Relaxed structures from a DFT study of Bi on P's site at the coherent twin boundary on (111) in BP (F-43m); a rotation twin

They can include metastable forms, forms that only their symmetry keeps from distorting, and reference structures, such as a clean host or a free molecule. Many lattices were held, and may come from another functional. Learned potentials proposed many of the starting structures, and made any amorphous part.

A periodic cell with the fault and a point defect at one site (168 B, 1 Bi and 167 P atoms), relaxed in r2SCAN:
336
Lattice="9.6139 -5.5506 0 0 11.1011 0 0 0 36.678" pbc="T T T"
P 4.806 -2.772 1.932
P 8.012 -2.776 1.932
P 3.203 -0.02 1.877
P 6.412 -0.001 1.932
P 1.582 2.787 1.877
P 4.824 2.787 1.877
P 8.008 2.775 1.932
P 9.608 5.549 1.932
P 0.001 5.551 1.932
P 3.203 5.556 1.932
P 6.406 5.551 1.932
P 1.601 8.329 1.932
B 3.203 1.851 2.328
B 6.408 -3.699 2.59
B 1.597 -0.92 2.589
B 4.81 -0.92 2.589
B 8.015 -0.926 2.59
B 0 1.846 2.589
B 6.406 1.846 2.589
B 9.613 1.851 2.59
B 1.607 4.628 2.589
B 4.8 4.628 2.589
B 8.006 4.624 2.591
B 3.203 7.407 2.59
P 6.408 -3.699 4.559
P 9.56 -3.713 4.565
P 4.845 -0.962 4.565
P 8.021 -0.929 4.557
P 6.461 1.837 4.565
Bi 3.204 1.852 4.551
P 8 4.621 4.557
P 1.587 4.68 4.565
P 4.82 4.68 4.566
P -0.001 7.402 4.559
P 3.204 7.414 4.557
P 1.562 10.139 4.565
B 6.435 -1.876 5.214
B 3.204 -1.841 5.218
B 8.048 0.918 5.214
B 0.006 3.698 5.218
B 6.402 3.698 5.218
B 9.587 3.675 5.214
B 1.591 6.513 5.214
B 4.817 6.514 5.214
B 7.974 6.468 5.214
B 1.394 0.807 5.299
B 5.014 0.807 5.299
B 3.204 3.941 5.299
P 3.204 -1.85 7.181
P 6.416 -1.853 7.183
P 9.612 -1.848 7.181
P 1.563 0.904 7.215
P 4.845 0.904 7.215
P 8.019 0.923 7.184
P 3.204 3.746 7.214
P 6.41 3.702 7.181
P 9.607 3.697 7.184
P 1.602 6.485 7.184
P 4.807 6.485 7.184
P 8.004 6.473 7.184
B 4.811 -2.77 7.839
B 8.013 -2.779 7.839
B 3.204 -0.002 7.831
B 1.599 2.778 7.831
B 4.81 2.778 7.831
B 8.01 2.772 7.839
B 0.005 5.554 7.839
B 6.404 5.553 7.839
B 1.599 8.331 7.839
B 6.432 -0.012 7.871
B 9.591 5.539 7.871
B 3.205 5.578 7.871
P 4.809 -2.772 9.825
P 8.013 -2.777 9.825
P 3.205 0 9.821
P 6.422 -0.006 9.841
P 1.602 2.777 9.821
P 4.808 2.777 9.821
P 8.01 2.773 9.826
P 9.602 5.544 9.842
P 0.003 5.552 9.825
P 3.205 5.566 9.842
P 6.406 5.552 9.826
P 1.6 8.329 9.825
B 6.413 -1.854 10.491
B 3.205 -1.849 10.482
B 1.6 0.924 10.481
B 4.81 0.924 10.48
B 8.017 0.925 10.491
B 0.001 3.701 10.482
B 3.205 3.704 10.481
B 6.409 3.701 10.482
B 9.611 3.697 10.491
B 1.6 6.482 10.491
B 4.809 6.482 10.491
B 8.006 6.476 10.491
P 8.009 -4.624 12.446
P 6.41 -1.852 12.446
P 3.205 -1.849 12.44
P 1.602 0.926 12.44
P 4.807 0.926 12.44
P 8.014 0.926 12.446
P 0.001 3.701 12.441
P 3.205 3.701 12.44
P 6.409 3.701 12.441
P 9.613 3.698 12.446
P 1.6 6.479 12.446
P 4.809 6.479 12.446
B 6.409 -3.7 13.102
B 1.602 -0.925 13.093
B 4.807 -0.925 13.093
B 8.012 -0.925 13.095
B 0 1.851 13.094
B 3.205 1.851 13.093
B 6.409 1.851 13.093
B 1.602 4.626 13.094
B 4.807 4.626 13.094
B 8.01 4.625 13.095
B 0 7.401 13.102
B 3.205 7.403 13.095
P 6.409 -3.7 15.059
P 1.602 -0.924 15.054
P 4.807 -0.924 15.054
P 8.012 -0.925 15.055
P 0 1.851 15.054
P 3.204 1.851 15.053
P 6.409 1.851 15.054
P 1.602 4.626 15.054
P 4.807 4.626 15.054
P 8.011 4.626 15.055
P 0 7.401 15.059
P 3.204 7.402 15.055
B 4.806 -2.774 15.708
B 8.012 -2.775 15.708
B 0 0 15.707
B 3.204 0.001 15.707
B 6.409 0 15.706
B 1.602 2.776 15.707
B 4.806 2.776 15.707
B 8.011 2.776 15.708
B 0 5.551 15.708
B 3.204 5.551 15.707
B 6.409 5.55 15.708
B 1.602 8.327 15.708
P 4.807 -2.774 17.668
P 8.012 -2.775 17.668
P 0 0.001 17.667
P 3.205 0.001 17.667
P 6.409 0.001 17.667
P 1.602 2.776 17.667
P 4.807 2.776 17.667
P 8.011 2.776 17.668
P 0 5.551 17.668
P 3.205 5.551 17.667
P 6.409 5.551 17.668
P 1.603 8.327 17.668
B 8.012 -4.625 18.32
B 3.205 -1.849 18.32
B 6.409 -1.85 18.32
B 1.602 0.926 18.32
B 4.807 0.926 18.32
B 8.011 0.926 18.32
B 0 3.701 18.321
B 3.205 3.701 18.32
B 6.409 3.701 18.32
B 1.602 6.476 18.32
B 4.807 6.476 18.32
B 0 9.252 18.32
P 8.012 -4.625 20.28
P 3.205 -1.85 20.28
P 6.41 -1.849 20.28
P 1.603 0.926 20.28
P 4.808 0.926 20.28
P 8.012 0.926 20.28
P 0.001 3.701 20.28
P 3.205 3.701 20.28
P 6.41 3.701 20.28
P 1.603 6.476 20.28
P 4.807 6.476 20.28
P 0 9.252 20.28
B 6.41 -3.7 20.932
B 1.603 -0.925 20.933
B 4.807 -0.925 20.933
B 8.012 -0.925 20.933
B 0.001 1.851 20.933
B 3.205 1.851 20.932
B 6.41 1.851 20.933
B 1.603 4.626 20.933
B 4.807 4.626 20.933
B 8.012 4.626 20.933
B 0 7.401 20.932
B 3.205 7.401 20.933
P 6.41 -3.7 22.892
P 1.603 -0.925 22.893
P 4.808 -0.925 22.893
P 8.012 -0.925 22.893
P 0.001 1.85 22.893
P 3.206 1.85 22.893
P 6.41 1.85 22.893
P 1.603 4.626 22.893
P 4.808 4.626 22.893
P 8.013 4.625 22.893
P 0.001 7.401 22.893
P 3.206 7.401 22.893
B 4.808 -2.775 23.545
B 8.012 -2.775 23.545
B 0.001 0 23.545
B 3.205 0 23.545
B 6.41 0 23.545
B 1.603 2.775 23.545
B 4.808 2.775 23.545
B 8.012 2.775 23.545
B 0.001 5.55 23.545
B 3.206 5.551 23.545
B 6.41 5.551 23.545
B 1.603 8.326 23.545
P 4.808 -2.776 25.504
P 8.012 -2.775 25.504
P 0.001 0 25.504
P 3.206 0 25.504
P 6.41 0 25.504
P 1.603 2.775 25.504
P 4.808 2.775 25.504
P 8.013 2.775 25.504
P 0.001 5.55 25.504
P 3.206 5.55 25.504
P 6.41 5.55 25.504
P 1.603 8.325 25.504
B 8.013 -4.626 26.158
B 3.206 -1.851 26.158
B 6.41 -1.85 26.158
B 1.603 0.925 26.158
B 4.808 0.925 26.158
B 8.012 0.925 26.158
B 0.001 3.7 26.158
B 3.206 3.7 26.158
B 6.41 3.7 26.158
B 1.603 6.475 26.158
B 4.808 6.475 26.158
B 0.001 9.251 26.158
P 8.012 -4.625 28.142
P 3.205 -1.851 28.142
P 6.409 -1.85 28.142
P 1.603 0.925 28.141
P 4.807 0.925 28.141
P 8.012 0.925 28.142
P 0 3.7 28.142
P 3.205 3.7 28.141
P 6.41 3.7 28.142
P 1.603 6.475 28.142
P 4.807 6.475 28.142
P 0.001 9.251 28.142
B 4.807 -2.776 28.8
B 8.011 -2.775 28.8
B 0.001 0 28.798
B 3.205 0 28.8
B 6.409 0 28.798
B 1.603 2.775 28.8
B 4.807 2.775 28.8
B 8.012 2.775 28.8
B 3.205 5.549 28.798
B 0 5.551 28.8
B 6.41 5.551 28.8
B 1.603 8.325 28.8
P 8.01 -2.775 30.757
P 0.001 0 30.755
P 3.204 0 30.758
P 6.408 0 30.755
P 9.612 0 30.757
P 1.602 2.775 30.758
P 4.807 2.775 30.758
P 8.012 2.776 30.757
P 3.204 5.549 30.755
P 6.41 5.551 30.757
P 1.602 8.325 30.757
P 4.806 8.325 30.757
B 6.409 -3.701 31.411
B 9.613 -3.7 31.409
B 4.807 -0.926 31.409
B 8.008 -0.924 31.408
B 3.204 1.85 31.411
B 6.41 1.85 31.409
B 1.601 4.626 31.409
B 4.807 4.626 31.409
B 8.014 4.627 31.408
B 0 7.401 31.411
B 3.204 7.397 31.407
B 1.602 10.175 31.409
P 6.408 -3.701 33.373
P 9.611 -3.7 33.369
P 4.806 -0.927 33.369
P 8.006 -0.923 33.366
P 3.203 1.85 33.372
P 6.41 1.851 33.369
P 9.613 1.85 33.373
P 1.599 4.626 33.369
P 4.808 4.626 33.369
P 8.015 4.628 33.366
P 3.203 7.395 33.366
P 1.601 10.174 33.369
B 8.01 -4.625 34.026
B 6.408 -1.85 34.026
B 9.605 -1.846 34.014
B 1.599 0.924 34.021
B 4.808 0.924 34.021
B 8.01 0.925 34.026
B 3.203 3.703 34.021
B 6.416 3.705 34.014
B 1.601 6.475 34.026
B 4.806 6.475 34.026
B 3.203 9.242 34.014
B -0.001 9.251 34.026
P 8.01 -4.624 35.99
P 6.407 -1.851 35.99
P 9.6 -1.843 35.969
P 1.597 0.923 35.981
P 4.809 0.923 35.981
P 8.01 0.926 35.99
P 3.203 3.705 35.981
P 6.419 3.707 35.969
P 9.613 3.7 35.99
P 1.6 6.475 35.99
P 4.806 6.475 35.99
P 3.203 9.237 35.969
B 8.009 -2.774 36.643
B 3.203 -0.025 36.609
B 6.409 -0.001 36.644
B 9.611 0 36.643
B 1.579 2.788 36.609
B 4.827 2.788 36.609
B 8.01 2.776 36.643
B 9.611 5.55 36.644
B 3.203 5.553 36.644
B 6.409 5.551 36.643
B 1.601 8.325 36.643
B 4.805 8.325 36.643

A periodic cell with the fault and a point defect at one site (168 B, 1 Bi and 167 P atoms), relaxed in r2SCAN:
336
Lattice="9.6139 -5.5506 0 0 11.1011 0 0 0 36.678" pbc="T T T"
P 4.817 -2.781 1.94
P 7.998 -2.722 1.948
Bi 0 0 1.936
P 3.258 -0.015 1.948
P 6.409 0 1.941
P 7.972 2.736 1.948
P 1.616 2.828 1.948
P 4.797 2.769 1.94
P 6.356 5.536 1.948
P 0 5.562 1.94
P 3.205 5.55 1.941
P 1.642 8.287 1.948
B 6.416 -3.704 2.601
B 4.844 -0.934 2.597
B 8.001 -0.889 2.597
B 3.198 1.846 2.601
B 6.383 1.822 2.597
B 4.77 4.616 2.597
B 1.614 4.661 2.597
B 0 7.408 2.601
B 3.23 7.373 2.597
B 1.81 -1.046 2.682
B 0 2.09 2.682
B 7.804 4.505 2.682
P 6.408 -3.7 4.564
P 1.641 -0.947 4.599
P 4.814 -0.929 4.568
P 8.011 -0.917 4.568
P 6.403 1.846 4.568
P 0 1.895 4.599
P 3.206 1.851 4.564
P 1.603 4.633 4.568
P 4.8 4.622 4.568
P 7.973 4.603 4.599
P 0 7.399 4.564
P 3.211 7.396 4.568
B 8.008 -4.624 5.215
B 6.413 -1.85 5.222
B 1.605 0.927 5.215
B 4.806 0.921 5.222
B 8.009 0.928 5.222
B 3.201 3.701 5.222
B 1.605 6.479 5.222
B 4.808 6.472 5.222
B 0 9.247 5.215
B 3.227 -1.863 5.253
B 0 3.726 5.253
B 6.387 3.687 5.253
P 8.011 -4.625 7.18
P 3.218 -1.858 7.2
P 6.412 -1.85 7.184
P 1.603 0.926 7.18
P 4.805 0.924 7.184
P 8.011 0.927 7.184
P 0 3.716 7.2
P 3.202 3.7 7.184
P 6.396 3.693 7.2
P 1.603 6.478 7.184
P 4.809 6.474 7.184
P 0 9.251 7.18
B 4.815 -2.78 7.849
B 8.013 -2.773 7.839
B 0 0 7.833
B 3.206 -0.002 7.839
B 6.409 0 7.838
B 1.601 2.778 7.839
B 4.799 2.771 7.849
B 8.009 2.776 7.839
B 6.408 5.548 7.839
B 0 5.56 7.849
B 3.205 5.551 7.838
B 1.605 8.326 7.839
P 4.811 -2.777 9.828
P 8.012 -2.775 9.823
P 0 0.001 9.82
P 3.205 0 9.823
P 6.409 0.001 9.823
P 1.602 2.776 9.823
P 4.803 2.774 9.828
P 8.011 2.776 9.823
P 0 5.555 9.828
P 3.205 5.551 9.823
P 6.409 5.551 9.823
P 1.603 8.326 9.823
B 8.012 -4.625 10.48
B 3.206 -1.85 10.481
B 6.411 -1.849 10.484
B 1.602 0.926 10.48
B 4.806 0.924 10.483
B 8.01 0.927 10.483
B 0 3.702 10.481
B 3.203 3.701 10.484
B 6.408 3.7 10.481
B 1.603 6.477 10.483
B 4.807 6.475 10.483
B 0 9.252 10.48
P 8.012 -4.625 12.438
P 3.205 -1.849 12.439
P 6.41 -1.849 12.44
P 1.602 0.926 12.438
P 4.807 0.925 12.44
P 8.011 0.926 12.44
P 0 3.702 12.439
P 3.204 3.702 12.44
P 6.409 3.701 12.439
P 1.603 6.477 12.44
P 4.807 6.475 12.44
P 0 9.252 12.438
B 6.409 -3.7 13.091
B 1.602 -0.924 13.091
B 4.807 -0.925 13.092
B 8.012 -0.924 13.092
B 0 1.851 13.091
B 3.204 1.851 13.091
B 6.408 1.851 13.092
B 1.602 4.627 13.092
B 4.806 4.626 13.092
B 8.011 4.626 13.091
B 0 7.402 13.091
B 3.205 7.402 13.092
P 6.409 -3.699 15.052
P 1.602 -0.924 15.051
P 4.807 -0.924 15.052
P 8.012 -0.924 15.052
P 0 1.851 15.051
P 3.204 1.851 15.052
P 6.409 1.851 15.052
P 1.602 4.627 15.052
P 4.807 4.626 15.052
P 8.012 4.627 15.051
P 0 7.402 15.051
P 3.205 7.402 15.052
B 4.807 -2.774 15.704
B 8.011 -2.774 15.704
B 0 0.001 15.704
B 3.204 0.001 15.704
B 6.409 0.001 15.705
B 1.602 2.776 15.704
B 4.807 2.776 15.704
B 8.011 2.776 15.704
B 0 5.552 15.704
B 3.204 5.552 15.705
B 6.409 5.552 15.704
B 1.602 8.327 15.704
P 4.807 -2.774 17.664
P 8.011 -2.774 17.664
P 0 0.001 17.665
P 3.204 0.001 17.665
P 6.409 0.001 17.665
P 1.602 2.777 17.665
P 4.807 2.776 17.664
P 8.011 2.777 17.664
P 0 5.552 17.664
P 3.204 5.552 17.665
P 6.409 5.552 17.665
P 1.602 8.327 17.664
B 8.011 -4.624 18.317
B 3.204 -1.849 18.317
B 6.409 -1.849 18.317
B 1.602 0.926 18.317
B 4.807 0.926 18.317
B 8.011 0.927 18.317
B 0 3.702 18.317
B 3.204 3.702 18.317
B 6.409 3.702 18.317
B 1.602 6.477 18.317
B 4.807 6.477 18.317
B 0 9.252 18.317
P 8.011 -4.624 20.277
P 3.204 -1.849 20.277
P 6.409 -1.849 20.277
P 1.602 0.926 20.278
P 4.806 0.926 20.277
P 8.011 0.926 20.277
P 0 3.702 20.277
P 3.204 3.702 20.277
P 6.409 3.702 20.278
P 1.602 6.477 20.277
P 4.807 6.477 20.278
P 0 9.252 20.277
B 6.409 -3.699 20.93
B 1.602 -0.924 20.93
B 4.807 -0.924 20.93
B 8.011 -0.924 20.93
B -0.001 1.851 20.93
B 3.204 1.851 20.93
B 6.409 1.851 20.93
B 1.602 4.627 20.93
B 4.806 4.627 20.93
B 8.011 4.627 20.93
B 0 7.402 20.93
B 3.204 7.402 20.93
P 6.409 -3.699 22.89
P 1.602 -0.924 22.89
P 4.806 -0.924 22.89
P 8.011 -0.924 22.89
P -0.001 1.851 22.89
P 3.204 1.851 22.89
P 6.409 1.851 22.89
P 1.602 4.627 22.89
P 4.806 4.627 22.89
P 8.011 4.627 22.89
P 0 7.402 22.89
P 3.204 7.402 22.89
B 4.806 -2.774 23.543
B 8.011 -2.774 23.543
B -0.001 0.001 23.543
B 3.204 0.001 23.543
B 6.409 0.001 23.543
B 1.602 2.776 23.543
B 4.807 2.776 23.543
B 8.011 2.776 23.543
B 0 5.552 23.543
B 3.204 5.552 23.543
B 6.409 5.552 23.543
B 1.602 8.327 23.543
P 4.806 -2.774 25.502
P 8.011 -2.775 25.501
P -0.001 0.001 25.502
P 3.204 0.001 25.501
P 6.409 0.001 25.502
P 1.602 2.776 25.501
P 4.806 2.776 25.502
P 8.011 2.776 25.501
P -0.001 5.551 25.502
P 3.204 5.551 25.502
P 6.409 5.552 25.501
P 1.601 8.327 25.501
B 8.011 -4.625 26.156
B 3.204 -1.849 26.154
B 6.408 -1.849 26.156
B 1.602 0.926 26.156
B 4.807 0.926 26.156
B 8.011 0.926 26.156
B -0.001 3.701 26.154
B 3.204 3.701 26.156
B 6.409 3.701 26.154
B 1.602 6.476 26.156
B 4.806 6.477 26.156
B -0.001 9.252 26.156
P 8.011 -4.625 28.14
P 3.203 -1.849 28.137
P 6.408 -1.849 28.139
P 1.602 0.926 28.14
P 4.807 0.926 28.139
P 8.011 0.925 28.139
P -0.001 3.7 28.137
P 3.205 3.701 28.139
P 6.41 3.701 28.137
P 1.602 6.475 28.139
P 4.806 6.477 28.139
P 0 9.251 28.14
B 4.804 -2.773 28.795
B 8.011 -2.774 28.796
B 0 0 28.798
B 3.205 0 28.796
B 6.409 0 28.798
B 1.602 2.776 28.796
B 4.809 2.777 28.795
B 8.011 2.775 28.796
B 0 5.548 28.795
B 3.204 5.551 28.798
B 6.408 5.551 28.796
B 1.602 8.326 28.796
P 4.803 -2.773 30.751
P 8.01 -2.774 30.754
P 0 0 30.757
P 3.206 0.001 30.754
P 6.409 0 30.757
P 1.604 2.776 30.754
P 4.811 2.778 30.751
P 8.011 2.773 30.754
P 0 5.546 30.751
P 3.204 5.551 30.757
P 6.407 5.552 30.754
P 1.602 8.324 30.754
B 6.402 -3.696 31.398
B 1.605 -0.926 31.405
B 4.807 -0.925 31.41
B 8.011 -0.925 31.41
B 0 1.853 31.405
B 3.212 1.855 31.398
B 6.41 1.85 31.41
B 1.603 4.625 31.41
B 4.807 4.626 31.41
B 8.009 4.624 31.405
B 0 7.392 31.398
B 3.204 7.401 31.41
P 6.398 -3.694 33.352
P 1.606 -0.928 33.364
P 4.807 -0.925 33.373
P 8.011 -0.926 33.373
P 6.41 1.849 33.373
P 0 1.854 33.364
P 3.216 1.857 33.352
P 1.603 4.625 33.373
P 4.807 4.626 33.373
P 8.008 4.623 33.364
P 0 7.387 33.352
P 3.204 7.4 33.373
B 7.99 -4.613 33.992
B 3.206 -1.851 34.028
B 6.409 -1.851 34.026
B 1.624 0.937 33.992
B 4.808 0.925 34.026
B 8.012 0.924 34.026
B 0 3.702 34.027
B 3.206 3.7 34.026
B 6.408 3.699 34.027
B 1.602 6.475 34.026
B 4.807 6.476 34.026
B 0 9.226 33.992
P 7.994 -4.616 35.938
P 1.62 0.935 35.938
P 0 9.23 35.938
P 3.209 -1.853 35.993
P 6.412 -1.852 35.993
P 4.805 0.923 35.993
P 8.011 0.927 35.993
P 0 3.704 35.992
P 3.203 3.699 35.993
P 6.405 3.697 35.993
P 1.603 6.478 35.993
P 4.809 6.474 35.993
B 0 -0.001 36.39
B 8.017 -2.774 36.65
B 3.203 -0.006 36.65
B 1.597 2.776 36.65
B 8.008 2.779 36.65
B 6.411 5.544 36.65
B 1.607 8.33 36.65
B 4.812 -2.778 36.651
B 6.409 0 36.651
B 4.803 2.772 36.651
B 0 5.555 36.651
B 3.205 5.55 36.651

A periodic cell with the fault and a point defect at one site (168 B, 1 Bi and 167 P atoms), relaxed in r2SCAN:
336
Lattice="9.6139 -5.5506 0 0 11.1011 0 0 0 36.678" pbc="T T T"
P 4.807 -2.775 1.934
P 8.012 -2.775 1.934
P 0.001 0 1.935
P 3.205 0 1.934
P 6.41 0 1.934
P 1.603 2.775 1.934
P 4.808 2.776 1.934
P 8.012 2.776 1.934
P 0.001 5.551 1.934
P 3.205 5.551 1.934
P 6.41 5.551 1.934
P 1.603 8.326 1.934
B 6.41 -3.7 2.587
B 1.603 -0.925 2.587
B 4.808 -0.925 2.587
B 8.012 -0.925 2.587
B 0.001 1.85 2.587
B 3.205 1.85 2.587
B 6.41 1.851 2.587
B 1.603 4.626 2.587
B 4.808 4.626 2.587
B 8.012 4.626 2.587
B 0.001 7.401 2.587
B 3.205 7.401 2.587
P 6.41 -3.7 4.547
P 1.603 -0.925 4.547
P 4.808 -0.925 4.546
P 8.013 -0.925 4.546
P 0.001 1.85 4.547
P 3.205 1.85 4.547
P 6.41 1.85 4.546
P 1.603 4.626 4.546
P 4.808 4.625 4.546
P 8.012 4.625 4.547
P 0.001 7.401 4.547
P 3.206 7.401 4.546
B 8.013 -4.625 5.2
B 3.206 -1.85 5.2
B 6.411 -1.85 5.199
B 1.603 0.925 5.2
B 4.808 0.925 5.199
B 8.012 0.925 5.199
B 0.001 3.701 5.199
B 3.205 3.701 5.199
B 6.41 3.7 5.199
B 1.604 6.476 5.199
B 4.808 6.475 5.199
B 0.001 9.251 5.2
P 8.012 -4.626 7.159
P 3.207 -1.851 7.158
P 6.411 -1.85 7.157
P 1.603 0.925 7.159
P 4.808 0.924 7.157
P 8.012 0.925 7.157
P 0.001 3.701 7.158
P 3.205 3.701 7.157
P 6.409 3.7 7.158
P 1.604 6.476 7.157
P 4.808 6.475 7.157
P 0.001 9.251 7.159
B 4.811 -2.777 7.81
B 8.012 -2.775 7.812
B 0.001 0 7.814
B 3.206 0 7.812
B 6.41 0 7.813
B 1.603 2.776 7.812
B 4.805 2.774 7.81
B 8.012 2.775 7.812
B 0.001 5.553 7.81
B 3.206 5.55 7.814
B 6.409 5.55 7.812
B 1.604 8.325 7.812
P 4.813 -2.778 9.792
P 8.013 -2.773 9.795
P 0.001 0 9.798
P 3.208 -0.001 9.795
P 6.41 0 9.799
P 1.604 2.777 9.795
P 4.804 2.773 9.792
P 8.011 2.774 9.795
P 6.408 5.549 9.795
P 0.001 5.555 9.792
P 3.206 5.55 9.799
P 1.606 8.325 9.795
B 3.213 -1.855 10.445
B 0.001 3.709 10.445
B 6.403 3.696 10.445
B 8.01 -4.624 10.452
B 6.411 -1.85 10.457
B 1.606 0.926 10.453
B 4.808 0.924 10.457
B 8.012 0.925 10.457
B 3.205 3.7 10.457
B 1.604 6.476 10.457
B 4.808 6.475 10.457
B 0.001 9.248 10.453
P 8.009 -4.624 12.409
P 3.217 -1.857 12.397
P 6.411 -1.85 12.418
P 1.607 0.927 12.409
P 4.808 0.924 12.418
P 8.012 0.925 12.418
P 0.001 3.714 12.397
P 3.205 3.701 12.418
P 6.398 3.693 12.397
P 1.604 6.475 12.418
P 4.808 6.474 12.418
P 0.001 9.246 12.409
B 1.625 -0.938 13.037
B 0.001 1.875 13.037
B 7.991 4.613 13.037
B 6.408 -3.7 13.072
B 4.808 -0.926 13.071
B 8.013 -0.925 13.071
B 6.409 1.85 13.071
B 3.207 1.851 13.072
B 1.603 4.626 13.071
B 4.807 4.624 13.071
B 0.001 7.398 13.072
B 3.206 7.4 13.071
P 6.406 -3.698 15.037
P 1.621 -0.936 14.983
P 4.806 -0.924 15.038
P 8.012 -0.928 15.038
P 0.001 1.871 14.983
P 3.21 1.852 15.037
P 6.412 1.851 15.038
P 1.603 4.623 15.038
P 4.81 4.626 15.038
P 7.994 4.615 14.983
P 0.001 7.396 15.037
P 3.203 7.401 15.038
B 0.001 0 15.436
B 4.803 -2.773 15.696
B 8.008 -2.78 15.695
B 3.204 0.005 15.695
B 6.41 0 15.696
B 1.607 2.771 15.695
B 4.812 2.777 15.696
B 8.018 2.773 15.695
B 0.001 5.545 15.696
B 3.205 5.55 15.696
B 6.411 5.556 15.695
B 1.597 8.324 15.695
P 4.797 -2.77 17.663
P 7.973 -2.736 17.671
Bi 0 0 17.66
P 3.259 0.015 17.671
P 6.41 0 17.664
P 7.999 2.722 17.671
P 1.643 2.814 17.671
P 4.818 2.781 17.663
P 0.001 5.539 17.663
P 3.205 5.55 17.664
P 6.357 5.565 17.671
P 1.617 8.272 17.671
B 3.199 -1.847 18.324
B 6.384 -1.823 18.32
B 4.844 0.934 18.32
B 8.001 0.889 18.32
B 0.001 3.693 18.324
B 3.231 3.728 18.32
B 6.416 3.704 18.324
B 1.614 6.44 18.32
B 4.77 6.484 18.32
B 7.804 -4.505 18.406
B 1.811 1.045 18.406
B 0.001 9.011 18.405
P 7.973 -4.603 20.323
P 3.206 -1.851 20.287
P 6.403 -1.846 20.291
P 1.642 0.947 20.323
P 4.815 0.928 20.291
P 8.012 0.917 20.291
P 0.001 3.702 20.287
P 3.212 3.705 20.291
P 6.409 3.699 20.288
P 1.603 6.468 20.291
P 4.8 6.479 20.291
P 0 9.206 20.323
B 1.606 -0.927 20.938
B 4.806 -0.922 20.945
B 8.01 -0.929 20.945
B 6.414 1.849 20.945
B 0.001 1.854 20.938
B 1.605 4.622 20.945
B 4.809 4.629 20.945
B 8.009 4.623 20.938
B 3.201 7.4 20.945
B 6.387 -3.688 20.977
B 3.228 1.863 20.977
B 0 7.375 20.977
P 6.396 -3.693 22.925
P 1.603 -0.925 22.904
P 4.806 -0.923 22.908
P 8.011 -0.928 22.909
P 0.001 1.851 22.904
P 3.219 1.858 22.925
P 6.412 1.851 22.909
P 1.603 4.623 22.909
P 4.809 4.627 22.909
P 8.012 4.625 22.904
P 0.001 7.385 22.925
P 3.203 7.401 22.908
B 4.799 -2.771 23.572
B 8.01 -2.776 23.563
B 0 0 23.557
B 3.206 0.002 23.563
B 6.41 0 23.561
B 1.605 2.775 23.563
B 4.816 2.78 23.572
B 8.013 2.774 23.563
B 0 5.541 23.572
B 3.205 5.55 23.561
B 6.409 5.552 23.563
B 1.601 8.324 23.563
P 4.803 -2.772 25.527
P 8.012 -2.775 25.522
P 0.001 0 25.519
P 3.205 0 25.522
P 6.41 0 25.521
P 1.603 2.775 25.523
P 4.812 2.778 25.527
P 8.012 2.776 25.523
P 0.001 5.545 25.527
P 3.205 5.551 25.521
P 6.41 5.551 25.522
P 1.603 8.326 25.523
B 8.012 -4.625 26.175
B 3.203 -1.849 26.18
B 6.409 -1.85 26.176
B 1.603 0.925 26.175
B 4.808 0.926 26.176
B 8.012 0.924 26.176
B 0 3.698 26.18
B 3.206 3.701 26.176
B 6.412 3.702 26.18
B 1.603 6.475 26.176
B 4.807 6.476 26.176
B 0 9.251 26.175
P 8.012 -4.625 28.159
P 3.204 -1.85 28.162
P 6.409 -1.85 28.16
P 1.602 0.925 28.16
P 4.807 0.925 28.16
P 8.012 0.925 28.16
P 0 3.699 28.162
P 3.205 3.701 28.16
P 6.41 3.701 28.162
P 1.603 6.476 28.16
P 4.807 6.476 28.16
P 0 9.251 28.16
B 4.807 -2.775 28.818
B 8.011 -2.775 28.818
B 0 0 28.818
B 3.205 0.001 28.818
B 6.41 0 28.818
B 1.603 2.775 28.818
B 4.807 2.776 28.818
B 8.012 2.775 28.818
B 0 5.55 28.818
B 3.205 5.551 28.818
B 6.41 5.551 28.818
B 1.602 8.326 28.818
P 4.807 -2.775 30.775
P 8.011 -2.775 30.775
P 0 0 30.775
P 3.205 0.001 30.775
P 6.409 0 30.775
P 1.603 2.775 30.775
P 4.807 2.775 30.775
P 8.012 2.775 30.775
P 0 5.551 30.775
P 3.205 5.551 30.775
P 6.409 5.551 30.775
P 1.602 8.326 30.775
B 6.409 -3.7 31.428
B 1.603 -0.925 31.427
B 4.807 -0.925 31.427
B 8.012 -0.925 31.427
B 0 1.85 31.427
B 3.205 1.851 31.428
B 6.41 1.85 31.427
B 1.603 4.626 31.427
B 4.807 4.626 31.427
B 8.012 4.626 31.427
B 0 7.401 31.428
B 3.205 7.401 31.427
P 6.409 -3.7 33.387
P 1.602 -0.925 33.387
P 4.807 -0.925 33.387
P 8.011 -0.925 33.387
P 0 1.85 33.387
P 3.205 1.85 33.387
P 6.409 1.85 33.387
P 1.602 4.626 33.387
P 4.807 4.626 33.387
P 8.012 4.626 33.387
P 0 7.401 33.387
P 3.204 7.401 33.387
B 8.012 -4.625 34.04
B 3.205 -1.85 34.04
B 6.409 -1.85 34.04
B 1.602 0.925 34.04
B 4.807 0.925 34.04
B 8.012 0.925 34.04
B 0 3.701 34.04
B 3.205 3.701 34.04
B 6.409 3.701 34.04
B 1.602 6.476 34.04
B 4.807 6.476 34.04
B 0 9.251 34.04
P 8.012 -4.625 36
P 3.205 -1.85 36
P 6.409 -1.85 36
P 1.602 0.925 36
P 4.807 0.925 36
P 8.012 0.925 36
P 0 3.701 36
P 3.205 3.701 36
P 6.409 3.701 36
P 1.602 6.476 36
P 4.807 6.476 36
P 0 9.251 36
B 4.807 -2.775 36.652
B 8.012 -2.775 36.652
B 0 0 36.653
B 3.205 0 36.652
B 6.41 0 36.652
B 1.603 2.775 36.652
B 4.807 2.776 36.652
B 8.012 2.776 36.652
B 0 5.551 36.652
B 3.205 5.551 36.652
B 6.41 5.551 36.652
B 1.603 8.326 36.652
